Relaxed point defects in IrNa2Br5I14Y14O14 (P-1)

Each is one defect in a periodic cell, named by the atoms that it adds and removes. Nearby atoms may have rearranged, and its site needn't be the most stable one. Unless it was free, the lattice is the bulk crystal's, which may come from another functional.

Ca in place of one Y atom (Br10CaI28Ir2Na4O28Y27, charge -1), loosely relaxed in r2SCAN:
100
Lattice="-7.0446 -12.3758 0.0003 -7.9722 2.6514 -11.8901 9.6892 2.6506 -11.8907" pbc="T T T"
I -5.346 -7.068 -21.083
I -3.564 -1.714 -20.813
I -0.048 0.018 -20.775
Ca -2.644 -7.972 -18.999
Y -4.407 -4.388 -18.972
Y -8.003 -6.194 -18.946
Y -0.915 -2.646 -18.927
Y -2.652 0.878 -18.877
Y 0.842 2.615 -18.861
O -3.589 -6.135 -17.909
O -6.208 -5.308 -17.937
O -0.022 -4.414 -17.861
O -2.675 -3.515 -17.862
O -5.321 -2.649 -17.851
O -7.09 -7.953 -17.849
O -0.86 -7.05 -17.822
O 0.851 -1.772 -17.818
O -1.788 -0.883 -17.813
O -4.439 0.01 -17.816
O -3.558 2.658 -17.825
O 2.546 3.51 -17.785
O 1.719 0.873 -17.748
O -0.902 1.767 -17.733
Y -5.267 -7.038 -16.822
Y -1.821 -5.326 -16.823
Y -7.079 -3.561 -16.793
Y 1.741 -3.559 -16.798
Y -3.549 -1.783 -16.752
Y 3.545 1.799 -16.753
Y -0.045 -0.048 -16.698
Y -1.824 3.555 -16.741
I -7.964 -6.193 -14.968
I 0.889 -6.159 -14.962
I -11.487 -7.933 -14.887
I -2.643 -7.916 -14.879
I -4.452 -4.441 -14.894
I -6.198 -0.904 -14.918
I 2.633 -0.941 -14.92
I -0.94 -2.666 -14.848
I 6.112 0.847 -14.835
I -2.733 0.881 -14.84
I 0.867 2.647 -14.594
Ir 2.63 -9.707 -11.904
Br -8.546 -8.854 -11.888
Br 0.256 -8.851 -11.915
Br -5.214 -7.408 -11.899
Br 3.604 -7.395 -11.897
Na -7.688 -6.168 -11.912
Na 1.131 -6.154 -11.908
Br -7.103 -3.541 -11.936
Br 1.759 -3.532 -11.881
Na -6.498 -0.914 -11.857
Na 2.369 -0.91 -11.872
Br -8.959 0.343 -11.895
Br -0.101 0.328 -11.902
Br -5.629 1.774 -11.874
Br 3.228 1.784 -11.899
Ir 0.861 2.647 -11.892
I -6.163 -9.705 -9.172
I -11.404 -7.884 -8.962
I -2.604 -7.963 -8.943
I -7.929 -6.132 -8.861
I 0.858 -6.141 -8.859
I -4.361 -4.423 -8.939
I -0.865 -2.639 -8.873
I -2.632 0.844 -8.896
I 6.145 0.85 -8.901
I -6.202 -0.928 -8.823
I 2.623 -0.874 -8.815
Y -5.28 -7.027 -7.083
Y -3.498 -10.622 -7.049
Y -8.88 -8.857 -7.047
Y -1.773 -5.29 -7.028
Y -7.074 -3.518 -6.988
Y 1.759 -3.52 -6.987
Y -3.522 -1.757 -6.98
Y -0.04 -0.039 -6.983
O -1.773 -9.726 -5.96
O -4.424 -8.839 -6.046
O -7.049 -7.968 -6.038
O -0.89 -7.078 -5.963
O -3.538 -6.184 -5.969
O -6.178 -5.309 -5.962
O -7.914 -10.617 -5.947
O -0.004 -4.422 -5.923
O -2.645 -3.542 -5.922
O -5.303 -2.662 -5.932
O 0.872 -1.76 -5.853
O -4.397 -0.044 -5.906
O 1.751 0.889 -5.947
O -1.748 -0.891 -5.845
Y -6.158 -9.686 -4.913
Y -2.671 -7.948 -4.906
Y -4.414 -4.423 -4.862
Y -2.717 0.912 -4.871
Y -0.912 -2.691 -4.808
Y 2.677 -0.875 -4.843
I -5.289 -7.102 -3.008
I -1.783 -5.332 -2.97
I -0.008 -0.015 -2.735

Ca in place of one Y atom (Br10CaI28Ir2Na4O28Y27, charge +1), loosely relaxed in r2SCAN:
100
Lattice="-7.0446 -12.3758 0.0003 -7.9722 2.6514 -11.8901 9.6892 2.6506 -11.8907" pbc="T T T"
I -5.306 -7.065 -21.06
I -3.52 -1.755 -20.811
I -0.067 0.038 -20.777
Y -2.657 -7.993 -18.97
Y -8.04 -6.185 -18.951
Y -4.36 -4.402 -18.976
Y -0.847 -2.538 -18.988
Y -2.671 0.898 -18.892
Y 0.799 2.622 -18.879
O -6.193 -5.321 -17.955
O -0.959 -7.095 -17.873
O -3.573 -6.202 -17.918
O 0.749 -4.658 -17.852
O -2.453 -3.604 -17.863
O -5.238 -2.687 -17.86
O -7.12 -7.948 -17.842
O -1.767 -0.883 -17.844
O -4.419 -0.012 -17.814
O -3.592 2.668 -17.838
O 2.573 3.548 -17.845
O 0.845 -1.772 -17.746
O 1.703 0.901 -17.732
O -0.93 1.782 -17.738
Y -5.332 -7.037 -16.803
Y -1.837 -5.455 -16.75
Y -7.067 -3.572 -16.812
Y -3.496 -1.801 -16.768
Y -1.877 3.574 -16.754
Y -0.07 0.006 -16.674
Y 3.532 1.797 -16.743
Y 1.851 -3.328 -16.465
I -7.984 -6.161 -14.989
I -2.693 -7.965 -14.875
I -11.501 -7.892 -14.904
I 0.832 -6.241 -14.944
I -4.398 -4.454 -14.913
I -0.889 -2.709 -14.876
I -6.187 -0.965 -14.947
I 2.685 -0.776 -14.867
I 6.152 0.897 -14.859
I -2.724 0.862 -14.845
I 0.805 2.67 -14.606
Br 1.783 -3.53 -12.098
Ir -14.995 -9.724 -11.871
Ir -6.212 -9.717 -11.875
Br 0.291 -8.865 -11.855
Br -5.238 -7.4 -11.864
Br 3.638 -7.403 -11.87
Na 1.166 -6.166 -11.904
Na -7.712 -6.132 -11.914
Br -7.069 -3.513 -11.854
Na -6.441 -0.895 -11.882
Br -8.922 0.331 -11.867
Br -0.138 0.336 -11.9
Br -5.582 1.79 -11.861
Br 3.206 1.794 -11.887
Br -8.577 -8.839 -11.825
Na 2.327 -0.892 -11.823
I -6.174 -9.734 -9.169
I -2.766 0.696 -8.975
I -11.424 -7.871 -8.921
I -2.666 -7.927 -8.919
I 0.892 -6.169 -8.857
I -7.913 -6.054 -8.861
I -4.391 -4.374 -8.92
I -0.844 -2.666 -8.899
I 6.124 0.882 -8.888
I -6.266 -0.923 -8.805
I 2.643 -0.907 -8.809
Ca -8.905 -9.102 -7.413
Y -5.308 -6.908 -7.115
Y -3.581 -10.6 -7.036
Y -1.761 -5.288 -7.049
Y -7.081 -3.498 -6.962
Y 1.786 -3.54 -6.99
Y -3.52 -1.783 -7.006
Y -0.035 -0.077 -7.001
O -4.673 -8.766 -6.052
O -7.91 -10.676 -5.959
O -1.86 -9.693 -5.969
O -7.496 -7.787 -5.956
O -0.907 -7.076 -5.965
O -3.565 -6.16 -5.989
O -4.434 -0.004 -5.963
O -6.179 -5.274 -5.881
O 0.024 -4.441 -5.939
O -2.631 -3.546 -5.935
O -5.299 -2.64 -5.916
O 0.88 -1.777 -5.864
O -1.764 -0.91 -5.879
O 1.73 0.875 -5.915
Y -6.256 -9.785 -4.851
Y -2.73 -7.917 -4.922
Y -2.688 0.905 -4.897
Y -4.369 -4.384 -4.832
Y -0.895 -2.703 -4.819
Y 2.676 -0.902 -4.835
I -5.312 -7.092 -2.998
I -1.804 -5.331 -2.972
I 0.029 -0.025 -2.714
